Relaxed structures: P-3m1 CaZn2As2(0001) on P-3m1 ZrSe2(0001)

7 cells of CaZn2As2(0001) on 9 of ZrSe2(0001), with [41-50] along [11-20]; the film is strained by +4.1% and +4.1% in the plane and −2.2% along its normal. The learned potential PET-MAD placed the film on the substrate, for up to three pairs of terminations. DFT then relaxed up to 6 Å on each side of the interface, with the rest of the substrate held and the rest of the film rigid, and the same atoms of each slab alone.

The interface (56 As, 28 Ca, 72 Se, 56 Zn and 36 Zr atoms), relaxed in r2SCAN+rVV10:
248
Lattice="11.3877 0 0 -5.6939 9.862 0 0 0 64" pbc="T T F"
Se 1.899 1.095 7.327
Se 5.695 1.095 7.327
Se 9.491 1.095 7.327
Se 0.001 4.383 7.327
Se 3.797 4.383 7.327
Se 7.593 4.383 7.327
Se -1.897 7.67 7.327
Se 1.899 7.67 7.327
Se 5.695 7.67 7.327
Zr 1.893 3.279 8.889
Zr 5.689 3.279 8.889
Zr 9.485 3.279 8.889
Zr -0.005 6.566 8.889
Zr 3.791 6.566 8.889
Zr 7.587 6.566 8.889
Zr -1.903 9.853 8.889
Zr 1.893 9.853 8.889
Zr 5.689 9.853 8.889
Se -0.002 2.193 10.446
Se 3.794 2.193 10.446
Se 7.59 2.193 10.446
Se -1.899 5.48 10.446
Se 1.897 5.48 10.446
Se 5.692 5.48 10.446
Se -3.797 8.768 10.446
Se -0.002 8.768 10.446
Se 3.794 8.768 10.446
Se 1.898 1.096 13.465
Se 5.694 1.096 13.465
Se 9.49 1.096 13.465
Se 0 4.383 13.465
Se 3.796 4.383 13.465
Se 7.592 4.383 13.465
Se -1.898 7.671 13.465
Se 1.898 7.671 13.465
Se 5.694 7.671 13.465
Zr 0 0 15.033
Zr 3.796 0 15.033
Zr 7.592 0 15.033
Zr -1.898 3.287 15.033
Zr 1.898 3.287 15.033
Zr 5.694 3.287 15.033
Zr -3.796 6.575 15.033
Zr 0 6.575 15.033
Zr 3.796 6.575 15.033
Se 0 2.192 16.6
Se 3.796 2.192 16.6
Se 7.592 2.192 16.6
Se -1.898 5.479 16.6
Se 1.898 5.479 16.6
Se 5.694 5.479 16.6
Se -3.796 8.766 16.6
Se 0 8.766 16.6
Se 3.796 8.766 16.6
Se 1.898 1.096 19.657
Se 5.694 1.096 19.657
Se 9.49 1.096 19.657
Se 0 4.383 19.657
Se 3.796 4.383 19.657
Se 7.592 4.383 19.657
Se -1.898 7.671 19.657
Se 1.898 7.671 19.657
Se 5.694 7.671 19.657
Zr 0 0 21.225
Zr 3.796 0 21.225
Zr 7.592 0 21.225
Zr -1.898 3.287 21.225
Zr 1.898 3.287 21.225
Zr 5.694 3.287 21.225
Zr -3.796 6.575 21.225
Zr 0 6.575 21.225
Zr 3.796 6.575 21.225
Se 0 2.192 22.793
Se 3.796 2.192 22.793
Se 7.592 2.192 22.793
Se -1.898 5.479 22.793
Se 1.898 5.479 22.793
Se 5.694 5.479 22.793
Se -3.796 8.766 22.793
Se 0 8.766 22.793
Se 3.796 8.766 22.793
Se 1.89 1.091 25.784
Se 5.693 1.106 25.796
Se 9.497 1.121 25.797
Se -0.023 4.379 25.797
Se 3.81 4.353 25.795
Se 7.588 4.379 25.848
Se -1.936 7.662 25.797
Se 1.891 7.666 25.755
Se 5.699 7.653 25.799
Zr 3.787 0.003 27.348
Zr 1.882 3.285 27.345
Zr -0.007 6.601 27.335
Zr 3.758 6.563 27.332
Zr 1.908 9.842 27.332
Zr 5.689 9.856 27.35
Zr -1.886 3.29 27.375
Zr 5.674 3.264 27.375
Zr 7.564 6.59 27.379
Se 1.868 5.487 28.889
Se 3.783 8.749 28.888
Se 0 8.779 28.89
Se 0.005 2.192 28.953
Se 3.775 2.182 28.951
Se 7.62 2.165 28.968
Se -1.909 5.522 28.969
Se 5.636 5.455 28.968
Se -3.817 8.779 28.953
Zn 8.346 2.015 31.658
Zn 5.154 4.863 31.66
Zn -2.169 6.202 31.656
Zn 4.316 0.629 31.814
Zn 1.042 3.399 31.809
Zn 5.974 9.044 31.814
Zn 1.88 7.646 31.89
As 1.879 1.07 32.246
As 2.705 5.287 32.239
As -0.576 8.107 32.24
As 3.505 9.54 32.24
As 5.922 2.503 32.259
As -1.386 3.857 32.262
As 6.791 6.713 32.261
Ca 7.57 4.356 34.039
Ca 6.76 0.16 34.058
Ca -0.581 1.536 34.07
Ca 3.508 2.964 34.07
Ca 0.221 5.752 34.058
Ca 4.341 7.156 34.059
Ca -2.991 8.568 34.07
As 4.318 0.601 35.833
As 8.383 2.012 35.839
As 1.063 3.417 35.833
As 5.134 4.826 35.839
As -2.191 6.232 35.839
As 1.877 7.644 35.822
As 5.945 9.052 35.833
Zn 1.875 1.067 36.551
Zn 5.942 2.476 36.551
Zn -1.379 3.885 36.551
Zn 2.688 5.294 36.551
Zn 6.756 6.703 36.551
Zn -0.565 8.112 36.551
Zn 3.502 9.521 36.551
Zn 4.319 0.6 38.371
Zn 8.386 2.009 38.371
Zn 1.065 3.418 38.371
Zn 5.132 4.827 38.371
Zn -2.188 6.235 38.371
Zn 1.879 7.644 38.371
Zn 5.946 9.053 38.371
As 1.877 1.069 39.102
As 5.944 2.478 39.102
As -1.376 3.887 39.102
As 2.691 5.295 39.102
As 6.758 6.704 39.102
As -0.563 8.113 39.102
As 3.504 9.522 39.102
Ca 6.757 0.13 40.866
Ca -0.564 1.538 40.866
Ca 3.503 2.947 40.866
Ca 7.571 4.356 40.866
Ca 0.25 5.765 40.866
Ca 4.317 7.174 40.866
Ca -3.004 8.583 40.866
As 4.316 0.6 42.629
As 8.383 2.009 42.629
As 1.062 3.418 42.629
As 5.129 4.827 42.629
As -2.192 6.235 42.629
As 1.875 7.644 42.629
As 5.943 9.053 42.629
Zn 1.875 1.067 43.358
Zn 5.942 2.476 43.358
Zn -1.379 3.885 43.358
Zn 2.688 5.294 43.358
Zn 6.756 6.703 43.358
Zn -0.565 8.112 43.358
Zn 3.502 9.521 43.358
Zn 4.319 0.6 45.178
Zn 8.386 2.009 45.178
Zn 1.065 3.418 45.178
Zn 5.132 4.827 45.178
Zn -2.188 6.235 45.178
Zn 1.879 7.644 45.178
Zn 5.946 9.053 45.178
As 1.877 1.069 45.909
As 5.944 2.478 45.909
As -1.376 3.887 45.909
As 2.691 5.295 45.909
As 6.758 6.704 45.909
As -0.563 8.113 45.909
As 3.504 9.522 45.909
Ca 6.757 0.13 47.673
Ca -0.564 1.538 47.673
Ca 3.503 2.947 47.673
Ca 7.571 4.356 47.673
Ca 0.25 5.765 47.673
Ca 4.317 7.174 47.673
Ca -3.004 8.583 47.673
As 4.316 0.6 49.436
As 8.383 2.009 49.436
As 1.062 3.418 49.436
As 5.129 4.827 49.436
As -2.192 6.235 49.436
As 1.875 7.644 49.436
As 5.943 9.053 49.436
Zn 1.875 1.067 50.165
Zn 5.942 2.476 50.165
Zn -1.379 3.885 50.165
Zn 2.688 5.294 50.165
Zn 6.756 6.703 50.165
Zn -0.565 8.112 50.165
Zn 3.502 9.521 50.165
Zn 4.319 0.6 51.985
Zn 8.386 2.009 51.985
Zn 1.065 3.418 51.985
Zn 5.132 4.827 51.985
Zn -2.188 6.235 51.985
Zn 1.879 7.644 51.985
Zn 5.946 9.053 51.985
As 1.877 1.068 52.705
As 5.944 2.477 52.705
As -1.376 3.886 52.705
As 2.691 5.295 52.705
As 6.758 6.704 52.705
As -0.563 8.113 52.705
As 3.504 9.521 52.705
Ca 6.754 0.135 54.464
Ca -0.567 1.543 54.464
Ca 3.5 2.952 54.464
Ca 7.567 4.361 54.464
Ca 0.247 5.77 54.464
Ca 4.314 7.179 54.464
Ca -3.007 8.588 54.464
As 4.315 0.594 56.362
As 8.382 2.003 56.362
As 1.062 3.412 56.362
As 5.129 4.821 56.362
As -2.192 6.23 56.362
As 1.875 7.638 56.362
As 5.942 9.047 56.362
Zn 1.876 1.066 56.689
Zn 5.943 2.475 56.689
Zn -1.377 3.884 56.689
Zn 2.69 5.293 56.689
Zn 6.757 6.701 56.689
Zn -0.564 8.11 56.689
Zn 3.503 9.519 56.689

The strained slab of P-3m1 CaZn2As2(0001) alone (56 As, 28 Ca and 56 Zn atoms), relaxed in r2SCAN+rVV10:
140
Lattice="11.3877 0 0 -5.6939 9.862 0 0 0 38.4" pbc="T T F"
Zn 4.315 0.599 6.78
Zn 8.383 2.008 6.78
Zn 1.061 3.417 6.782
Zn 5.129 4.824 6.782
Zn -2.192 6.234 6.783
Zn 1.875 7.643 6.78
Zn 5.942 9.052 6.78
As 1.873 1.068 7.1
As 5.942 2.477 7.103
As -1.381 3.886 7.102
As 2.687 5.294 7.101
As 6.752 6.703 7.102
As -0.567 8.113 7.1
As 3.5 9.523 7.099
Ca 6.756 0.134 9
Ca -0.564 1.54 9.002
Ca 3.505 2.948 9.002
Ca 7.572 4.356 9.003
Ca 0.251 5.768 9.002
Ca 4.319 7.175 8.999
Ca -3.004 8.586 9
As 4.319 0.598 10.761
As 8.387 2.007 10.76
As 1.066 3.416 10.76
As 5.134 4.825 10.761
As -2.188 6.234 10.761
As 1.88 7.643 10.76
As 5.947 9.051 10.761
Zn 1.882 1.067 11.482
Zn 5.949 2.476 11.482
Zn -1.372 3.885 11.482
Zn 2.695 5.294 11.482
Zn 6.762 6.703 11.482
Zn -0.558 8.112 11.482
Zn 3.509 9.521 11.482
Zn 4.326 0.6 13.303
Zn 8.393 2.009 13.303
Zn 1.072 3.418 13.303
Zn 5.139 4.827 13.303
Zn -2.182 6.235 13.303
Zn 1.885 7.644 13.303
Zn 5.952 9.053 13.303
As 1.884 1.069 14.034
As 5.951 2.478 14.034
As -1.37 3.887 14.034
As 2.697 5.295 14.034
As 6.765 6.704 14.034
As -0.556 8.113 14.034
As 3.511 9.522 14.034
Ca 6.764 0.13 15.797
Ca -0.557 1.538 15.797
Ca 3.51 2.947 15.797
Ca 7.577 4.356 15.797
Ca 0.257 5.765 15.797
Ca 4.324 7.174 15.797
Ca -2.997 8.583 15.797
As 4.322 0.6 17.56
As 8.39 2.009 17.56
As 1.069 3.418 17.56
As 5.136 4.827 17.56
As -2.185 6.235 17.56
As 1.882 7.644 17.56
As 5.949 9.053 17.56
Zn 1.882 1.067 18.289
Zn 5.949 2.476 18.289
Zn -1.372 3.885 18.289
Zn 2.695 5.294 18.289
Zn 6.762 6.703 18.289
Zn -0.558 8.112 18.289
Zn 3.509 9.521 18.289
Zn 4.326 0.6 20.11
Zn 8.393 2.009 20.11
Zn 1.072 3.418 20.11
Zn 5.139 4.827 20.11
Zn -2.182 6.235 20.11
Zn 1.885 7.644 20.11
Zn 5.952 9.053 20.11
As 1.884 1.069 20.84
As 5.951 2.478 20.84
As -1.37 3.887 20.84
As 2.697 5.295 20.84
As 6.765 6.704 20.84
As -0.556 8.113 20.84
As 3.511 9.522 20.84
Ca 6.764 0.13 22.604
Ca -0.557 1.538 22.604
Ca 3.51 2.947 22.604
Ca 7.577 4.356 22.604
Ca 0.257 5.765 22.604
Ca 4.324 7.174 22.604
Ca -2.997 8.583 22.604
As 4.322 0.6 24.367
As 8.39 2.009 24.367
As 1.069 3.418 24.367
As 5.136 4.827 24.367
As -2.185 6.235 24.367
As 1.882 7.644 24.367
As 5.949 9.053 24.367
Zn 1.882 1.067 25.096
Zn 5.949 2.476 25.096
Zn -1.372 3.885 25.096
Zn 2.695 5.294 25.096
Zn 6.762 6.703 25.096
Zn -0.558 8.112 25.096
Zn 3.509 9.521 25.096
Zn 4.326 0.6 26.916
Zn 8.393 2.009 26.916
Zn 1.072 3.418 26.916
Zn 5.139 4.827 26.916
Zn -2.182 6.235 26.916
Zn 1.885 7.644 26.916
Zn 5.952 9.053 26.916
As 1.884 1.068 27.636
As 5.951 2.477 27.636
As -1.37 3.886 27.636
As 2.697 5.295 27.636
As 6.765 6.704 27.636
As -0.556 8.113 27.636
As 3.511 9.521 27.636
Ca 6.76 0.135 29.396
Ca -0.56 1.543 29.396
Ca 3.507 2.952 29.396
Ca 7.574 4.361 29.396
Ca 0.253 5.77 29.396
Ca 4.32 7.179 29.396
Ca -3.001 8.588 29.396
As 4.322 0.594 31.293
As 8.389 2.003 31.293
As 1.068 3.412 31.293
As 5.135 4.821 31.293
As -2.185 6.23 31.293
As 1.882 7.638 31.293
As 5.949 9.047 31.293
Zn 1.883 1.066 31.62
Zn 5.95 2.475 31.62
Zn -1.371 3.884 31.62
Zn 2.696 5.293 31.62
Zn 6.763 6.701 31.62
Zn -0.557 8.11 31.62
Zn 3.51 9.519 31.62
